Relaxed structures: In0.1875Ga0.8125As0.6875Sb0.3125/In0.1875Al0.5625Ga0.25As0.375Sb0.625 on InP(001)

Each layer is strained to the substrate's lattice, and an alloy is one quasirandom cell.

Bulk In0.1875Al0.5625Ga0.25As0.375Sb0.625, strained in its (001) plane (9 Al, 6 As, 4 Ga, 3 In and 10 Sb atoms), relaxed in r2SCAN+rVV10:
32
Lattice="8.3226 0 0 0 8.3226 0 0 0 12.357" pbc="T T T"
Ga 4.138 0.142 0.64
Ga 0.04 8.254 0.632
In 4.148 4.023 0.698
Al 0.029 4.248 0.654
Sb 6.261 0.104 2.184
Sb 2.074 0.041 2.289
Sb 6.357 4.048 2.295
Sb 1.983 4.148 2.405
Al 2.083 6.282 3.921
In 6.225 6.258 3.87
Al 1.942 2.063 3.996
Al 6.375 2.062 3.973
Sb 4.162 2.091 5.456
As 8.312 2.093 5.497
Sb 0.049 6.241 5.588
Sb 4.099 6.219 5.588
Al 8.235 0.144 6.979
Ga 4.222 0.026 7.058
Al 0.007 4.026 7.064
Al 4.137 4.12 7.16
As 6.258 0.113 8.431
Sb 2.046 0.018 8.518
As 6.255 4.041 8.452
As 2.051 4.126 8.537
Ga 6.19 2.064 9.944
In 6.349 6.25 9.912
Al 2.17 2.159 10.011
Al 1.965 6.146 9.993
As 4.18 2.016 11.393
Sb 0.004 2.091 11.492
Sb 4.095 6.308 11.514
As 0.079 6.229 11.566

A superlattice of the two layers (13 Al, 25 As, 26 Ga, 9 In and 23 Sb atoms), relaxed in r2SCAN:
96
Lattice="8.3226 0 0 0 8.3226 0 0 0 36.1387" pbc="T T T"
In 0.108 0.099 0.812
Ga 4.046 0.054 0.88
Ga 0.018 4.08 0.864
Ga 4.149 4.104 0.912
As 2.091 4.105 2.299
As 6.237 4.112 2.269
As 2.153 0.037 2.408
Sb 6.168 0.03 2.37
Ga 6.232 6.114 3.712
Ga 2.101 6.211 3.668
Ga 2.12 2.097 3.769
Ga 6.207 2.193 3.83
As 0.009 6.148 5.012
As 0.023 2.171 5.094
As 4.161 6.221 5.087
As 4.14 2.092 5.228
Ga 0.069 4.189 6.476
Ga 4.081 4.215 6.501
In 8.299 8.294 6.541
Ga 4.175 8.259 6.573
As 2.074 4.281 7.874
Sb 6.234 4.178 7.989
As 2.159 8.192 7.995
As 6.16 8.286 8.091
In 2.124 2.125 9.331
Ga 2.042 6.18 9.435
Ga 6.183 2.008 9.469
Ga 6.295 6.29 9.554
As 0.04 6.131 10.896
Sb 8.269 2.176 10.99
Sb 4.193 2.1 11.144
Sb 4.132 6.222 11.051
In 0.11 8.198 12.46
Ga 8.317 4.273 12.561
Ga 4.055 8.296 12.623
Ga 4.185 4.196 12.703
As 2.062 4.201 14.009
As 6.278 4.221 14.06
As 2.124 8.295 14.088
Sb 6.208 8.29 14.072
Ga 2.061 2.094 15.367
Ga 6.286 2.177 15.467
Ga 2.096 6.24 15.462
Ga 6.242 6.172 15.571
As 4.133 2.047 16.733
As 0.054 2.099 16.828
As 0.037 6.236 16.882
As 4.137 6.292 16.879
Ga 0.026 0.019 18.222
Ga 4.142 0.062 18.212
Al 0.072 4.152 18.22
In 4.085 4.111 18.33
Sb 6.25 0.118 19.773
Sb 6.363 4.026 19.833
Sb 2.074 0.035 19.862
Sb 1.948 4.157 20.043
In 6.259 6.237 21.415
Al 2.054 6.302 21.519
Al 1.958 2.046 21.581
Al 6.353 2.075 21.554
Sb 4.161 2.093 23.05
As 8.31 2.092 23.061
Sb 4.115 6.216 23.131
Sb 0.038 6.243 23.186
Ga 4.226 0.012 24.622
Al 8.233 0.152 24.551
Al 0.01 4.02 24.637
Al 4.137 4.133 24.73
As 6.259 0.111 25.992
As 6.256 4.044 26.018
Sb 2.047 0.017 26.084
As 2.053 4.131 26.109
Ga 6.194 2.057 27.495
In 6.349 6.256 27.474
Al 2.165 2.161 27.577
Al 1.964 6.149 27.566
As 4.186 2.007 28.938
Sb 8.317 2.096 29.06
As 0.073 6.235 29.133
Sb 4.099 6.324 29.077
Ga 4.141 0.158 30.568
In 4.193 4.018 30.577
Al 0.002 4.258 30.578
Ga 0.048 8.258 30.561
Sb 6.266 0.12 32.112
Sb 2.079 0.053 32.223
Sb 2.013 4.138 32.242
Sb 6.344 4.072 32.252
Al 2.116 6.237 33.776
In 6.163 6.294 33.825
Al 1.949 2.115 33.892
Al 6.384 2.064 33.914
Sb 4.15 2.083 35.376
As 0.018 2.183 35.394
Sb 0.081 6.16 35.409
Sb 4.037 6.238 35.55
